Relaxed structures: MgAuF5

One point defect at a time was put into MgAuF5: F vacancy (site 1 of 3); F vacancy (site 2 of 3); Au vacancy. The perfect cell has 28 atoms. Its lattice was held, and the atoms relaxed.

MgAuF5 (P-1), relaxed in PBEsol:
{"group": "P-1", "cell": {"a": 3.813, "b": 5.049, "c": 5.429, "alpha": 91.48, "beta": 97.64, "gamma": 107.95}, "sites": [["Au", "1g", 0, 0.5, 0.5], ["F", "1d", 0.5, 0, 0], ["F", "2i", 0.1293, 0.3552, 0.8114], ["F", "2i", 0.1851, 0.2388, 0.3334], ["Mg", "1a", 0, 0, 0]]}

A neutral F vacancy (site 1 of 3) in MgAuF5 (P-1), 28-atom cell, spin-polarized, relaxed in PBEsol:
27
Lattice="-2.2532 4.416 5.3824 -7.6267 0.0031 0.0321 -2.9583 -5.1898 5.373" pbc="T T T"
F -1.907 0.001 0.008
F -3.785 0.938 1.717
F -7.539 1.108 1.786
Au -7.199 -2.593 2.711
Au -3.386 -2.594 2.695
Au -4.949 2.151 2.681
F -4.624 -1.448 3.635
F -8.468 -1.285 3.594
F -7.657 -3.972 4.335
F -4.368 1.37 4.345
F -2.868 -3.431 4.364
F -8.195 1.458 4.404
Mg -3.027 -5.118 5.408
F -10.244 -0.365 5.448
Mg -8.326 -0.385 5.402
F -6.407 -0.404 5.356
Mg -4.512 -0.386 5.386
Mg -5.998 4.346 5.363
F -8.456 -2.227 6.399
F -4.656 -2.143 6.427
F -6.157 2.659 6.407
F -8.995 3.203 6.469
F -4.401 0.676 7.137
F -8.184 0.516 7.21
Au -11.702 -2.92 8.123
F -9.113 -1.877 9.018
F -5.24 -1.71 9.054

A neutral F vacancy (site 2 of 3) in MgAuF5 (P-1), 28-atom cell, spin-polarized, relaxed in PBEsol:
27
Lattice="-2.2532 4.416 5.3824 -7.6267 0.0031 0.0321 -2.9583 -5.1898 5.373" pbc="T T T"
F -5.697 0.004 0.026
Mg -3.796 0.004 0.044
F -1.901 0.015 0.06
F -3.68 0.946 1.878
F -7.499 1.033 1.855
Au -3.395 -2.574 2.693
Au -4.901 2.143 2.772
F -8.395 -1.41 3.585
F -4.625 -1.361 3.561
F -6.713 -3.43 4.349
F -2.87 -3.331 4.384
F -4.36 1.416 4.457
F -6.504 -0.201 5.223
F -2.583 -0.37 5.333
Mg -10.574 -5.122 5.439
Mg -4.548 -0.384 5.375
Mg -8.336 -0.615 5.476
F -4.81 -2.088 6.281
F -8.377 -2.305 6.439
F -9.883 2.609 6.368
F -6.172 2.61 6.391
F -8.238 0.579 7.141
F -4.433 0.633 7.178
Au -11.684 -2.871 8.095
Au -9.44 1.795 8.051
F -9.109 -1.86 9.029
F -5.305 -1.689 9.027
